Relaxed point defects in LaPtSbO6 (P312)

Each is one defect in a periodic cell, named by the atoms that it adds and removes. Nearby atoms may have rearranged, and its site needn't be the most stable one. Unless it was free, the lattice is the bulk crystal's, which may come from another functional.

N in place of one O atom (La8NO47Pt8Sb8, charge +1), loosely relaxed in r2SCAN:
72
Lattice="0 0 -10.4274 -5.2737 -9.1343 0 -10.5474 0 0" pbc="T T T"
O -8.592 -9.122 -8.92
O -11.478 -7.482 -8.948
O -6.221 -7.472 -8.928
O -14.113 -6.214 -8.929
O -8.83 -6.239 -8.917
O -11.254 -4.559 -8.927
O -5.987 -4.549 -8.897
O -8.894 -2.898 -8.921
O -3.613 -2.891 -8.914
O -6.238 -1.67 -8.898
O -11.463 -1.639 -8.869
N -8.635 -0.093 -8.891
Sb -13.136 -7.577 -7.843
Sb -7.889 -7.614 -7.814
Pt -10.52 -6.095 -7.828
Pt -5.258 -6.092 -7.836
Sb -10.547 -3.068 -7.82
Sb -5.265 -3.044 -7.8
Pt -7.949 -1.475 -7.836
Pt -2.621 -1.52 -7.805
O -14.868 -7.527 -6.809
O -12.471 -9.108 -6.72
O -7.169 -9.121 -6.716
O -9.557 -7.485 -6.728
O -12.214 -6.232 -6.726
O -6.933 -6.244 -6.724
O -9.82 -4.56 -6.723
O -4.538 -4.565 -6.728
O -12.19 -2.904 -6.705
O -6.926 -2.904 -6.728
O -9.526 -1.729 -6.683
O -4.316 -1.662 -6.722
La -10.56 -9.128 -5.209
La -5.286 -9.125 -5.173
La -13.181 -4.566 -5.203
La -7.897 -4.552 -5.219
O -13.906 -9.123 -3.689
O -8.642 -9.12 -3.727
O -11.533 -7.483 -3.689
O -6.262 -7.481 -3.712
O -14.149 -6.256 -3.716
O -8.883 -6.224 -3.72
O -5.999 -4.562 -3.706
O -11.274 -4.543 -3.701
O -8.879 -2.901 -3.702
O -3.618 -2.926 -3.714
O -11.496 -1.666 -3.712
O -6.23 -1.673 -3.699
Sb -13.195 -7.613 -2.594
Sb -7.943 -7.598 -2.636
Pt -10.564 -6.081 -2.607
Pt -5.285 -6.097 -2.61
Sb -5.281 -3.056 -2.613
Sb -10.547 -3.039 -2.61
Pt -7.909 -1.521 -2.592
Pt -2.651 -1.526 -2.632
O -12.482 -9.126 -1.474
O -7.254 -9.114 -1.536
O -14.864 -7.486 -1.507
O -9.593 -7.473 -1.518
O -12.254 -6.225 -1.511
O -6.979 -6.249 -1.517
O -4.57 -4.564 -1.51
O -9.838 -4.546 -1.511
O -12.209 -2.885 -1.508
O -6.936 -2.912 -1.501
O -9.602 -1.662 -1.508
O -4.327 -1.681 -1.526
La -0.123 -0.005 -0.095
La -7.915 -4.571 -0.012
La -2.645 -4.542 -0.015
La -5.218 -0.016 -0.019

N in place of one O atom (La16NO95Pt16Sb16, charge -1), relaxed in r2SCAN:
144
Lattice="-7.9105 4.5672 -10.4274 7.9105 -4.5672 -10.4274 -13.1842 -4.5672 0" pbc="T T T"
La -13.119 -4.565 -20.82
N -11.22 -4.604 -19.413
O -8.842 -2.878 -19.347
O -6.2 -1.656 -19.33
Sb -10.567 -3.085 -18.296
Sb -5.279 -3.052 -18.245
Pt -7.901 -1.516 -18.236
Pt -2.641 -1.528 -18.246
O -1.667 -2.916 -17.151
O -9.609 -1.696 -17.175
O 0.936 -1.665 -17.154
O -9.818 -4.574 -17.128
O -12.203 -2.858 -17.102
O -6.934 -2.913 -17.139
O -4.329 -1.679 -17.141
O -7.189 0.031 -17.121
O -1.918 0.01 -17.148
La -7.937 -4.58 -15.653
La -13.152 -4.548 -15.662
La -10.542 -0.043 -15.657
La -2.629 -4.557 -15.643
La -5.265 -0.006 -15.642
O -16.753 -1.677 -14.155
O -8.849 -6.24 -14.11
O -11.258 -4.555 -14.116
O -5.993 -4.542 -14.136
O -0.709 -4.548 -14.134
O -14.146 -2.916 -14.125
O -8.883 -2.915 -14.124
O -3.605 -2.909 -14.134
O 1.673 -2.912 -14.118
O -11.489 -1.676 -14.116
O -6.217 -1.668 -14.13
O -0.937 -1.665 -14.131
O -8.627 0.007 -14.133
O -3.346 0.017 -14.133
O -6.247 1.645 -14.148
Pt -5.267 3.042 -13.064
Pt -10.54 -6.092 -13.016
Pt -5.269 -6.085 -13.044
Sb 5.283 -3.056 -13.023
Sb -15.813 -3.041 -13.037
Sb -10.542 -3.048 -13.021
Sb -5.269 -3.042 -13.035
Sb 0.004 -3.042 -13.031
Pt -13.18 -1.527 -13.02
Pt -7.906 -1.524 -13.029
Pt -2.631 -1.519 -13.033
Sb -7.906 1.519 -13.041
O -4.286 -7.47 -11.954
O -17.715 0.014 -11.996
O -6.952 2.893 -11.963
O -6.953 -6.236 -11.936
O -1.689 -6.237 -11.948
O -9.824 -4.552 -11.919
O 0.72 -4.552 -11.931
O -4.549 -4.549 -11.94
O -12.205 -2.915 -11.919
O -6.93 -2.912 -11.93
O -1.66 -2.91 -11.933
O 3.618 -2.915 -11.921
O -14.876 -1.669 -11.929
O -9.594 -1.672 -11.926
O -4.325 -1.665 -11.937
O 0.947 -1.671 -11.924
O -12.461 0.011 -11.926
O -7.184 0.015 -11.937
O -1.918 0.018 -11.933
O -9.569 1.644 -11.943
O -4.298 1.662 -11.95
La -7.896 -4.573 -10.427
La -2.628 -4.582 -10.418
La 2.642 -4.576 -10.425
La -15.904 -0.008 -10.396
La -10.541 0.01 -10.427
La -5.26 0.025 -10.421
La -0.009 0.003 -10.418
O -6.245 -7.459 -8.907
O -8.85 -6.236 -8.916
O -3.588 -6.175 -8.9
O -11.259 -4.552 -8.92
O 4.554 -4.551 -8.912
O -5.997 -4.536 -8.913
O -0.701 -4.547 -8.915
O -14.151 -2.929 -8.899
O -8.877 -2.914 -8.92
O -3.611 -2.914 -8.924
O 1.674 -2.914 -8.913
O -16.75 -1.71 -8.902
O -11.487 -1.672 -8.923
O -6.216 -1.656 -8.919
O -0.934 -1.684 -8.92
O -13.913 0.01 -8.913
O -8.635 0.013 -8.916
O -3.336 0.003 -8.917
O -11.524 1.649 -8.915
O -6.253 1.636 -8.92
O -8.876 2.878 -8.929
Sb -7.902 -7.612 -7.818
Pt -10.539 -6.088 -7.82
Pt -5.273 -6.071 -7.801
Sb -10.541 -3.044 -7.824
Sb -5.272 -3.032 -7.822
Sb 0.012 -3.047 -7.809
Pt -13.181 -1.528 -7.819
Pt -7.909 -1.517 -7.82
Pt -2.624 -1.537 -7.823
Sb -7.91 1.529 -7.826
Sb -2.632 1.501 -7.786
Pt -5.272 3.044 -7.823
O -6.97 -6.24 -6.705
O -9.818 -4.548 -6.726
O -4.565 -4.528 -6.707
O -12.199 -2.914 -6.721
O -6.932 -2.901 -6.719
O -1.657 -2.928 -6.718
O 3.615 -2.913 -6.722
O -14.855 -1.681 -6.708
O -9.6 -1.667 -6.724
O -4.315 -1.668 -6.726
O 0.955 -1.662 -6.722
O -12.46 0.012 -6.723
O -7.203 0.02 -6.719
O -1.873 -0.019 -6.73
O -4.237 1.594 -6.656
La -13.184 -4.566 -5.209
La -7.897 -4.559 -5.211
La -5.264 0.013 -5.221
O -5.989 -4.563 -3.697
O -11.254 -4.55 -3.733
O -14.154 -2.911 -3.707
O -8.879 -2.897 -3.725
O -3.609 -2.934 -3.705
O -11.493 -1.665 -3.724
O -6.21 -1.678 -3.701
O -0.947 -1.679 -3.714
O -3.35 0.011 -3.703
Sb -5.272 -3.053 -2.6
Sb -10.543 -3.039 -2.628
Pt -7.903 -1.523 -2.608
Pt -2.635 -1.531 -2.612
O -6.939 -2.921 -1.505
O -4.322 -1.678 -1.504
O -1.919 0.003 -1.512

N in place of one O atom (La16NO95Pt16Sb16, atomic moments summing to 0.7 μB), relaxed in r2SCAN:
144
Lattice="-7.9105 4.5672 -10.4274 7.9105 -4.5672 -10.4274 -13.1842 -4.5672 0" pbc="T T T"
O -8.853 -2.914 -19.352
N -11.278 -4.642 -19.336
O -6.198 -1.67 -19.347
Pt -7.888 -1.521 -18.252
Sb -10.527 -3.034 -18.248
Sb -5.256 -3.046 -18.247
Pt -2.624 -1.522 -18.244
O -12.212 -2.92 -17.158
O -6.919 -2.911 -17.152
O -9.58 -1.668 -17.15
O -9.822 -4.555 -17.131
O -1.655 -2.913 -17.143
O -4.316 -1.669 -17.149
O 0.968 -1.704 -17.12
O -7.184 0.018 -17.148
O -1.909 0.016 -17.146
La -13.179 -4.566 -15.634
La -7.905 -4.565 -15.648
La -5.27 0 -15.64
O -8.866 -6.225 -14.14
O -5.987 -4.556 -14.134
O -0.716 -4.553 -14.132
O -11.266 -4.545 -14.13
O -14.156 -2.917 -14.132
O -8.879 -2.911 -14.134
O -3.606 -2.918 -14.132
O 1.663 -2.908 -14.131
O -16.765 -1.67 -14.126
O -11.49 -1.671 -14.137
O -6.213 -1.673 -14.134
O -0.943 -1.672 -14.134
O -8.622 0.014 -14.136
O -3.353 0.013 -14.132
O -6.242 1.657 -14.131
Sb 5.258 -3.039 -13.06
Pt -10.553 -6.083 -13.033
Pt -5.276 -6.097 -13.035
Sb -10.541 -3.041 -13.035
Sb -5.27 -3.049 -13.035
Sb 0.002 -3.047 -13.034
Pt -13.181 -1.526 -13.038
Pt -7.904 -1.522 -13.036
Pt -2.634 -1.525 -13.035
Sb -7.91 1.523 -13.039
Sb -2.636 1.518 -13.034
Pt -5.271 3.044 -13.026
O -4.304 -7.486 -11.933
O -6.97 -6.252 -11.941
O -1.691 -6.237 -11.933
O -4.558 -4.558 -11.936
O 0.72 -4.553 -11.936
O -9.829 -4.548 -11.936
O -12.204 -2.909 -11.935
O -6.933 -2.914 -11.937
O -1.66 -2.911 -11.936
O 3.606 -2.911 -11.946
O -14.867 -1.678 -11.936
O -9.596 -1.665 -11.939
O -4.325 -1.674 -11.936
O 0.943 -1.668 -11.934
O -17.741 0.013 -11.918
O -12.469 0.016 -11.941
O -7.19 0.019 -11.937
O -1.918 0.013 -11.936
O -9.577 1.66 -11.942
O -4.295 1.653 -11.929
O -6.969 2.9 -11.94
La -13.186 -4.561 -10.426
La -7.905 -4.569 -10.431
La -2.632 -4.56 -10.426
La 2.643 -4.567 -10.434
La -15.793 -0.013 -10.427
La -10.55 -0.005 -10.432
La -5.267 -0.001 -10.424
O -6.232 -7.481 -8.916
O -8.846 -6.243 -8.923
O -3.566 -6.203 -8.904
O -11.261 -4.559 -8.922
O -0.7 -4.554 -8.925
O 4.578 -4.554 -8.927
O -5.987 -4.549 -8.917
O -14.162 -2.911 -8.915
O -8.882 -2.921 -8.923
O -3.609 -2.91 -8.922
O 1.674 -2.918 -8.922
O -16.761 -1.673 -8.905
O -11.488 -1.678 -8.924
O -6.218 -1.671 -8.92
O -0.938 -1.677 -8.926
O -13.884 0.016 -8.92
O -8.63 0.012 -8.921
O -3.343 0.017 -8.917
O -6.243 1.646 -8.909
O -11.503 1.654 -8.917
O -8.839 2.904 -8.905
Sb -7.9 -7.613 -7.82
Pt -5.265 -6.086 -7.82
Sb -10.544 -3.052 -7.825
Sb -5.269 -3.043 -7.82
Sb 0.009 -3.046 -7.825
Pt -18.469 -1.502 -7.822
Pt -13.178 -1.527 -7.821
Pt -7.911 -1.529 -7.824
Pt -2.627 -1.526 -7.825
Pt 2.646 -1.528 -7.825
Sb -7.906 1.514 -7.82
Sb -2.636 1.517 -7.798
O -6.957 -6.239 -6.723
O -9.826 -4.557 -6.725
O -4.553 -4.549 -6.719
O -12.205 -2.916 -6.723
O -6.935 -2.914 -6.723
O -1.654 -2.918 -6.727
O 3.62 -2.917 -6.724
O -14.861 -1.669 -6.717
O -9.6 -1.678 -6.725
O -4.319 -1.67 -6.726
O 0.957 -1.674 -6.726
O -12.454 0.012 -6.724
O -7.202 0.005 -6.723
O -1.888 0.001 -6.73
O -4.265 1.635 -6.692
La -13.175 -4.57 -5.217
La -7.912 -4.568 -5.214
La -2.629 -4.569 -5.22
La -10.544 -0.008 -5.211
La -5.276 0.013 -5.232
O -11.261 -4.554 -3.697
O -5.993 -4.56 -3.711
O -14.16 -2.919 -3.709
O -8.885 -2.918 -3.699
O -3.615 -2.925 -3.717
O -11.493 -1.677 -3.701
O -6.224 -1.675 -3.712
O -0.949 -1.675 -3.715
O -3.361 0.013 -3.725
Sb -10.547 -3.048 -2.596
Sb -5.279 -3.049 -2.618
Pt -7.911 -1.524 -2.607
Pt -2.648 -1.529 -2.627
O -6.938 -2.918 -1.512
O -4.333 -1.674 -1.523
O -1.962 0.014 -1.532
La -0.096 -0.003 -0.061
